Relaxed structures from a DFT study of Al(CH3CH(CH2)CH3)2(acac) adsorbed on Al/Ni-terminated NiAl(110)

They can include metastable forms and reference structures, such as a clean host or a free molecule. Learned potentials proposed many of the starting structures, and made any amorphous part.

A slab (Al57C13H25Ni56O2), relaxed in rev-vdW-DF2 with the first 56 atoms held:
153
Lattice="14.112 0 0 -4.704 11.6418 0 0 0 27.5" pbc="T T F"
Ni 0 0 6
Ni 7.056 0 6
Al 4.704 0.832 6
Al 11.76 0.832 6
Ni 2.352 1.663 6
Ni 9.408 1.663 6
Al 0 2.495 6
Al 7.056 2.495 6
Ni 4.704 3.326 6
Ni 11.76 3.326 6
Al 2.352 4.158 6
Al 9.408 4.158 6
Ni 0 4.989 6
Ni 7.056 4.989 6
Al -2.352 5.821 6
Al 4.704 5.821 6
Ni 2.352 6.652 6
Ni 9.408 6.652 6
Al 0 7.484 6
Al 7.056 7.484 6
Ni -2.352 8.316 6
Ni 4.704 8.316 6
Al 2.352 9.147 6
Al 9.408 9.147 6
Ni 0 9.979 6
Ni 7.056 9.979 6
Al -2.352 10.81 6
Al 4.704 10.81 6
Ni 3.528 0 8.037
Ni 10.584 0 8.037
Al 1.176 0.832 8.037
Al 8.232 0.832 8.037
Ni 5.88 1.663 8.037
Ni 12.936 1.663 8.037
Al 3.528 2.495 8.037
Al 10.584 2.495 8.037
Ni 1.176 3.326 8.037
Ni 8.232 3.326 8.037
Al -1.176 4.158 8.037
Al 5.88 4.158 8.037
Ni 3.528 4.989 8.037
Ni 10.584 4.989 8.037
Al 1.176 5.821 8.037
Al 8.232 5.821 8.037
Ni -1.176 6.652 8.037
Ni 5.88 6.652 8.037
Al 3.528 7.484 8.037
Al 10.584 7.484 8.037
Ni 1.176 8.316 8.037
Ni 8.232 8.316 8.037
Al -1.176 9.147 8.037
Al 5.88 9.147 8.037
Ni -3.528 9.979 8.037
Ni 3.528 9.979 8.037
Al 1.176 10.81 8.037
Al 8.232 10.81 8.037
Ni 0.016 0.024 10.029
Al 11.76 0.808 10.047
Ni 9.389 1.645 10.013
Ni 2.366 1.689 10.043
Al 7.039 2.481 10.039
Ni 4.708 3.33 10.043
Al 7.045 7.46 10.043
Ni 4.69 8.295 10.036
Ni 0.02 9.977 10.029
Ni 7.039 9.958 10.021
Al -2.318 10.834 10.026
Ni 2.35 11.633 10.042
Al 4.711 0.835 10.069
Al 0.019 2.506 10.056
Ni 11.757 3.33 10.06
Al 2.353 4.176 10.061
Al 9.417 4.16 10.088
Ni -0.013 5.036 10.062
Ni 7.074 4.982 10.073
Al 4.702 5.81 10.066
Al 11.731 5.816 10.119
Ni 2.347 6.663 10.052
Al -0.017 7.488 10.115
Ni -2.362 8.307 10.085
Al 2.355 9.146 10.062
Al 9.405 9.159 10.064
Al 4.693 10.794 10.06
Ni 9.412 6.631 10.252
Ni 8.187 3.26 11.936
Ni 8.156 8.309 11.936
Ni -3.473 10.12 11.923
Ni 3.537 0.027 11.992
Ni 12.949 1.624 11.963
Ni 5.893 1.662 11.995
Ni 1.227 3.35 11.997
Ni 3.532 4.992 11.997
Ni 5.875 6.636 11.985
Ni 1.226 8.349 11.999
Ni 3.525 9.966 11.997
Ni 5.875 11.57 11.981
Al 10.588 2.345 12.085
Al -1.089 4.07 12.097
Ni -1.283 6.611 12.143
Al -1.13 9.19 12.132
Al 8.242 10.798 12.132
Al 8.232 0.792 12.188
Al 1.194 0.892 12.202
Al 3.556 2.505 12.208
Al 5.878 4.154 12.209
Ni 10.636 4.735 12.165
Al 1.178 5.842 12.184
Al 3.534 7.474 12.218
Al 5.848 9.118 12.184
Al 1.179 10.82 12.21
Al 10.551 7.719 12.25
Al 8.205 5.817 12.399
C -2.175 6.592 14.01
C 10.007 4.799 14.111
C 11.374 5.224 14.089
O 10.843 7.57 14.088
O 8.934 5.761 14.176
H 9.018 10.418 14.44
H 12.072 4.48 14.499
H 7.394 8.638 14.504
H 8.696 3.134 14.577
H 10.435 2.775 14.783
C 9.662 3.553 14.893
H -0.691 7.899 14.903
H -0.306 6.17 15.025
C -1.125 6.903 15.066
H 6.684 11.057 15.128
Al 9.426 7.221 15.29
C 8.109 8.697 15.348
C 8.641 10.138 15.452
H 12.605 0.527 15.808
C 7.535 11.128 15.825
H 9.593 3.81 15.964
H -1.575 6.869 16.073
H -3.42 9.658 16.063
H 7.49 8.485 16.243
C 9.844 10.284 16.389
H -3.913 11.327 16.414
H 10.634 5.535 16.82
H 7.157 10.914 16.839
H 7.225 6.17 16.883
C 10.075 6.468 17.017
H 7.963 4.569 17.099
H 10.833 7.16 17.431
H 9.582 9.993 17.419
C 7.752 5.522 17.605
C 9.027 6.193 18.13
H 8.174 8.204 18.264
H 7.05 5.312 18.427
H 9.483 5.496 18.859
C 8.673 7.464 18.907
H 9.573 7.938 19.327
H 7.989 7.237 19.74

A slab (Al57C13H25Ni56O2), relaxed in rev-vdW-DF2 with the first 56 atoms held:
153
Lattice="14.112 0 0 -4.704 11.6418 0 0 0 27.5" pbc="T T F"
Ni 0 0 6
Ni 7.056 0 6
Al 4.704 0.832 6
Al 11.76 0.832 6
Ni 2.352 1.663 6
Ni 9.408 1.663 6
Al 0 2.495 6
Al 7.056 2.495 6
Ni 4.704 3.326 6
Ni 11.76 3.326 6
Al 2.352 4.158 6
Al 9.408 4.158 6
Ni 0 4.989 6
Ni 7.056 4.989 6
Al -2.352 5.821 6
Al 4.704 5.821 6
Ni 2.352 6.652 6
Ni 9.408 6.652 6
Al 0 7.484 6
Al 7.056 7.484 6
Ni -2.352 8.316 6
Ni 4.704 8.316 6
Al 2.352 9.147 6
Al 9.408 9.147 6
Ni 0 9.979 6
Ni 7.056 9.979 6
Al -2.352 10.81 6
Al 4.704 10.81 6
Ni 3.528 0 8.037
Ni 10.584 0 8.037
Al 1.176 0.832 8.037
Al 8.232 0.832 8.037
Ni 5.88 1.663 8.037
Ni 12.936 1.663 8.037
Al 3.528 2.495 8.037
Al 10.584 2.495 8.037
Ni 1.176 3.326 8.037
Ni 8.232 3.326 8.037
Al -1.176 4.158 8.037
Al 5.88 4.158 8.037
Ni 3.528 4.989 8.037
Ni 10.584 4.989 8.037
Al 1.176 5.821 8.037
Al 8.232 5.821 8.037
Ni -1.176 6.652 8.037
Ni 5.88 6.652 8.037
Al 3.528 7.484 8.037
Al 10.584 7.484 8.037
Ni 1.176 8.316 8.037
Ni 8.232 8.316 8.037
Al -1.176 9.147 8.037
Al 5.88 9.147 8.037
Ni -3.528 9.979 8.037
Ni 3.528 9.979 8.037
Al 1.176 10.81 8.037
Al 8.232 10.81 8.037
Al 4.716 0.835 10.044
Ni 2.347 1.671 10.02
Ni 9.402 1.66 10.048
Ni 4.717 3.333 10.04
Ni 11.757 3.338 10.046
Ni 7.071 4.982 10.048
Ni 9.413 6.628 10.029
Ni 4.726 8.325 10.014
Al 9.385 9.123 10.022
Ni 7.049 9.98 10.039
Al 4.712 10.823 10.039
Ni 9.379 11.635 10.025
Al 11.75 0.841 10.072
Al -0.012 2.501 10.06
Al 7.061 2.486 10.066
Al 2.352 4.146 10.056
Al 9.408 4.145 10.066
Ni -0.029 5.023 10.061
Al -2.34 5.835 10.113
Al 4.728 5.814 10.051
Ni 2.354 6.655 10.061
Al 0.019 7.51 10.118
Al 7.068 7.478 10.059
Ni -2.335 8.32 10.082
Al 2.342 9.139 10.088
Al -2.365 10.818 10.062
Ni 2.341 11.621 10.069
Ni 0.013 9.968 10.25
Ni 3.543 0.07 11.939
Ni -3.678 9.976 11.921
Ni 3.593 9.996 11.937
Ni 5.881 1.661 11.987
Ni 12.926 1.667 11.992
Ni 1.162 3.282 11.99
Ni 8.23 3.31 11.999
Ni 10.553 4.947 11.995
Ni 3.574 4.968 11.972
Ni 5.945 6.631 11.987
Ni 8.227 8.316 11.985
Ni 5.858 11.637 11.993
Al 1.159 0.811 12.147
Al 1.24 5.704 12.1
Ni -1.088 6.736 12.142
Al 3.668 7.434 12.095
Al 10.541 7.451 12.131
Al 8.224 0.831 12.208
Al 3.528 2.513 12.174
Al 10.581 2.481 12.209
Al 5.899 4.144 12.204
Al -1.182 4.159 12.177
Al 8.252 5.807 12.213
Ni 1.399 8.178 12.171
Al 5.904 9.137 12.189
Al -1.389 9.257 12.241
Al 8.177 10.826 12.208
Al 1.177 10.834 12.387
C -0.788 7.575 14.008
C 0.688 7.658 14.1
C 1.539 8.808 14.12
O -1.358 8.928 14.075
O 0.983 10.136 14.164
H 1.294 0.029 14.527
H 1.157 6.755 14.515
H 3.559 0.946 14.553
H 3.541 9.503 14.581
H 3.296 7.751 14.845
H -2.514 6.608 14.899
C 2.82 8.743 14.916
H -1.013 5.669 15.016
C -1.431 6.685 15.061
H 1.554 2.448 15.15
Al -0.56 10.152 15.266
C 3.255 0.273 15.377
C 1.724 0.301 15.519
H 0.107 1.73 15.902
C 1.209 1.697 15.879
H 2.586 8.936 15.977
H -1.247 7.093 16.069
H -3.257 9.87 16.178
H 3.695 0.734 16.287
C -3.506 10.894 16.504
H 9.511 10.95 16.599
H 1.463 11.602 16.756
H 1.582 1.996 16.873
H 0.606 8.521 16.979
C -0.154 9.325 17.026
H -1.077 8.823 17.375
H -3.073 11.047 17.507
H 2.401 10.399 17.671
C 1.546 11.094 17.732
C 0.266 10.343 18.108
H -0.543 11.094 18.2
H 6.502 0.216 18.484
H 1.225 8.917 19.444
C 0.425 9.676 19.478
H -0.502 9.169 19.783
H 0.688 10.406 20.259

A slab (Al57C13H25Ni56O2), relaxed in rev-vdW-DF2 with the first 56 atoms held:
153
Lattice="14.112 0 0 -4.704 11.6418 0 0 0 27.5" pbc="T T F"
Ni 0 0 6
Ni 7.056 0 6
Al 4.704 0.832 6
Al 11.76 0.832 6
Ni 2.352 1.663 6
Ni 9.408 1.663 6
Al 0 2.495 6
Al 7.056 2.495 6
Ni 4.704 3.326 6
Ni 11.76 3.326 6
Al 2.352 4.158 6
Al 9.408 4.158 6
Ni 0 4.989 6
Ni 7.056 4.989 6
Al -2.352 5.821 6
Al 4.704 5.821 6
Ni 2.352 6.652 6
Ni 9.408 6.652 6
Al 0 7.484 6
Al 7.056 7.484 6
Ni -2.352 8.316 6
Ni 4.704 8.316 6
Al 2.352 9.147 6
Al 9.408 9.147 6
Ni 0 9.979 6
Ni 7.056 9.979 6
Al -2.352 10.81 6
Al 4.704 10.81 6
Ni 3.528 0 8.037
Ni 10.584 0 8.037
Al 1.176 0.832 8.037
Al 8.232 0.832 8.037
Ni 5.88 1.663 8.037
Ni 12.936 1.663 8.037
Al 3.528 2.495 8.037
Al 10.584 2.495 8.037
Ni 1.176 3.326 8.037
Ni 8.232 3.326 8.037
Al -1.176 4.158 8.037
Al 5.88 4.158 8.037
Ni 3.528 4.989 8.037
Ni 10.584 4.989 8.037
Al 1.176 5.821 8.037
Al 8.232 5.821 8.037
Ni -1.176 6.652 8.037
Ni 5.88 6.652 8.037
Al 3.528 7.484 8.037
Al 10.584 7.484 8.037
Ni 1.176 8.316 8.037
Ni 8.232 8.316 8.037
Al -1.176 9.147 8.037
Al 5.88 9.147 8.037
Ni -3.528 9.979 8.037
Ni 3.528 9.979 8.037
Al 1.176 10.81 8.037
Al 8.232 10.81 8.037
Ni 0.014 0.006 10.027
Ni 2.352 1.655 10.04
Al 0.02 2.509 10.038
Ni 4.697 3.315 10.039
Ni 0.009 4.997 10.031
Ni 7.058 4.995 10.02
Ni 2.355 6.643 10.044
Ni 9.411 6.665 10.037
Ni -2.35 8.316 10.045
Ni 4.692 8.301 10.029
Al 2.331 9.127 10.04
Ni -0.006 9.974 10.037
Al 4.699 0.817 10.051
Al 11.754 0.832 10.11
Al 7.053 2.49 10.071
Ni 11.759 3.31 10.085
Al 2.353 4.155 10.068
Al 9.42 4.17 10.054
Al -2.341 5.826 10.058
Al 4.704 5.813 10.068
Al 0 7.482 10.067
Al 7.056 7.485 10.069
Al 9.407 9.153 10.07
Ni 7.04 9.999 10.056
Al -2.352 10.806 10.067
Al 4.703 10.809 10.095
Ni 2.368 11.632 10.075
Ni 9.412 1.659 10.166
Ni 13.04 1.71 11.947
Ni 8.249 3.356 11.941
Ni 3.46 9.886 11.944
Ni 5.832 1.641 11.968
Ni 1.181 3.325 11.992
Ni 3.532 4.971 11.993
Ni 10.598 5.032 11.973
Ni 5.879 6.629 11.991
Ni -1.17 6.668 11.996
Ni 1.174 8.295 11.994
Ni 8.235 8.313 11.991
Ni -3.513 9.977 11.995
Ni -1.174 11.638 11.986
Al 5.871 9.099 12.143
Al 8.266 10.809 12.149
Ni 5.899 11.559 12.104
Al 1.2 0.823 12.214
Al 3.509 2.489 12.186
Al -1.149 4.196 12.163
Al 5.891 4.152 12.168
Al 1.18 5.812 12.204
Al 8.237 5.823 12.197
Al 3.527 7.447 12.212
Al 10.585 7.496 12.199
Al -1.171 9.147 12.203
Al 1.149 10.782 12.185
Al 8.186 0.808 12.279
Al 10.612 2.563 12.293
C 10.12 0.456 14.007
O 8.654 0.73 14.06
C 10.84 1.749 14.316
H 11.935 1.666 14.26
H 5.686 2.074 14.419
H 6.634 3.528 14.767
H 5.174 10.087 14.83
H 6.828 10.752 14.948
C 5.759 11.002 15.012
C 6.289 2.57 15.213
H 0.724 11.379 15.223
C 10.414 2.653 15.329
H 3.515 3.009 15.311
H 12.304 3.715 15.332
H 10.843 4.735 15.251
H 2.881 10.1 15.364
H 4.346 4.565 15.527
H 0.441 9.638 15.457
Al 7.869 1.437 15.608
C 11.275 3.821 15.697
O 9.282 2.578 15.934
C 0.864 10.541 15.927
C 4.108 3.607 16.021
H 5.556 11.345 16.043
C 2.336 10.336 16.302
C 5.391 2.873 16.426
H 11.27 3.951 16.788
H 2.068 8.209 16.756
H 0.264 10.768 16.825
H 5.093 1.911 16.886
H 3.47 3.823 16.893
C 2.937 11.617 16.925
H 6.504 4.636 17.053
C 2.48 9.12 17.222
H 3.898 11.371 17.412
C 6.161 3.678 17.479
H 3.537 8.929 17.464
H 6.98 0.305 17.75
H 7.052 3.139 17.839
H 1.945 9.288 18.171
H 5.53 3.903 18.352

A slab (Al57C13H25Ni56O2), relaxed in rev-vdW-DF2 with the first 56 atoms held:
153
Lattice="14.112 0 0 -4.704 11.6418 0 0 0 27.5" pbc="T T F"
Ni 0 0 6
Ni 7.056 0 6
Al 4.704 0.832 6
Al 11.76 0.832 6
Ni 2.352 1.663 6
Ni 9.408 1.663 6
Al 0 2.495 6
Al 7.056 2.495 6
Ni 4.704 3.326 6
Ni 11.76 3.326 6
Al 2.352 4.158 6
Al 9.408 4.158 6
Ni 0 4.989 6
Ni 7.056 4.989 6
Al -2.352 5.821 6
Al 4.704 5.821 6
Ni 2.352 6.652 6
Ni 9.408 6.652 6
Al 0 7.484 6
Al 7.056 7.484 6
Ni -2.352 8.316 6
Ni 4.704 8.316 6
Al 2.352 9.147 6
Al 9.408 9.147 6
Ni 0 9.979 6
Ni 7.056 9.979 6
Al -2.352 10.81 6
Al 4.704 10.81 6
Ni 3.528 0 8.037
Ni 10.584 0 8.037
Al 1.176 0.832 8.037
Al 8.232 0.832 8.037
Ni 5.88 1.663 8.037
Ni 12.936 1.663 8.037
Al 3.528 2.495 8.037
Al 10.584 2.495 8.037
Ni 1.176 3.326 8.037
Ni 8.232 3.326 8.037
Al -1.176 4.158 8.037
Al 5.88 4.158 8.037
Ni 3.528 4.989 8.037
Ni 10.584 4.989 8.037
Al 1.176 5.821 8.037
Al 8.232 5.821 8.037
Ni -1.176 6.652 8.037
Ni 5.88 6.652 8.037
Al 3.528 7.484 8.037
Al 10.584 7.484 8.037
Ni 1.176 8.316 8.037
Ni 8.232 8.316 8.037
Al -1.176 9.147 8.037
Al 5.88 9.147 8.037
Ni -3.528 9.979 8.037
Ni 3.528 9.979 8.037
Al 1.176 10.81 8.037
Al 8.232 10.81 8.037
Ni 0.006 0.002 10.047
Al 4.694 0.83 10.049
Ni 9.44 1.673 10.018
Al -0.009 2.481 10.037
Ni 11.766 3.325 10.038
Al 9.429 4.182 10.023
Ni -0.025 4.979 10.012
Ni 9.401 6.676 10.029
Al -0.026 7.491 10.05
Ni -2.368 8.323 10.049
Ni -0.013 9.973 10.039
Ni 7.06 9.966 10.047
Ni 2.355 11.635 10.027
Al 11.771 0.821 10.071
Ni 2.365 1.685 10.07
Al 7.067 2.487 10.065
Al 2.361 4.166 10.085
Ni 7.038 4.984 10.083
Al 4.684 5.796 10.117
Al 11.746 5.828 10.058
Ni 2.348 6.651 10.058
Al 7.044 7.469 10.114
Ni 4.734 8.283 10.061
Al 2.351 9.159 10.055
Al 9.408 9.159 10.066
Al -2.355 10.82 10.069
Al 4.717 10.805 10.058
Ni 4.691 3.339 10.261
Ni 1.105 3.309 11.932
Ni 8.38 3.328 11.923
Ni 3.531 0.005 11.992
Ni 5.871 1.589 11.953
Ni 12.958 1.668 11.992
Ni 10.588 4.989 11.984
Ni -1.244 6.674 11.986
Ni 1.129 8.335 11.97
Ni 8.262 8.357 11.996
Ni -3.526 9.994 11.999
Ni 3.542 10.021 11.986
Ni 5.896 11.635 11.992
Al 8.266 0.847 12.126
Al 1.031 5.871 12.089
Al 8.274 5.853 12.133
Ni 5.792 6.567 12.144
Al 3.463 7.601 12.099
Al 1.183 0.832 12.207
Al 10.638 2.478 12.206
Al 6.09 4.055 12.249
Al -1.203 4.168 12.189
Ni 3.297 5.133 12.163
Al 10.562 7.497 12.214
Al 5.886 9.144 12.178
Al -1.196 9.162 12.203
Al 1.172 10.784 12.18
Al 8.238 10.823 12.21
Al 3.518 2.473 12.387
C 5.479 5.728 14.011
O 6.026 4.37 14.086
C 3.136 4.521 14.105
C 4.001 5.663 14.087
H 6.566 1.26 14.244
O 3.677 3.184 14.161
H 3.537 6.57 14.5
H 1.13 3.848 14.585
H 1.388 5.602 14.814
C 1.857 4.609 14.905
H 7.213 6.691 14.89
H 8.745 2.458 14.988
C 6.133 6.604 15.068
H 5.708 7.618 15.052
H 3.788 11.477 15.192
C 6.171 1.443 15.269
Al 5.201 3.159 15.278
H 5.465 0.607 15.441
C 8.358 2.489 16.021
H 2.09 4.439 15.969
H 5.972 6.172 16.072
H 7.907 3.486 16.165
C 3.342 11.637 16.189
C 7.351 1.359 16.259
H 2.627 10.818 16.366
H 9.219 2.413 16.704
H 4.244 4.987 16.833
H 4.151 11.555 16.934
C 4.672 3.982 17.005
H 2.822 2.859 17.23
H 6.952 1.478 17.284
H 4.639 1.214 17.635
H 5.58 4.166 17.615
C 3.674 3.171 17.866
C 4.302 1.894 18.431
H 2.606 4.927 18.617
C 3.106 4.026 19.005
H 3.583 1.345 19.057
H 5.175 2.138 19.058
H 2.376 3.465 19.609
H 3.917 4.358 19.673
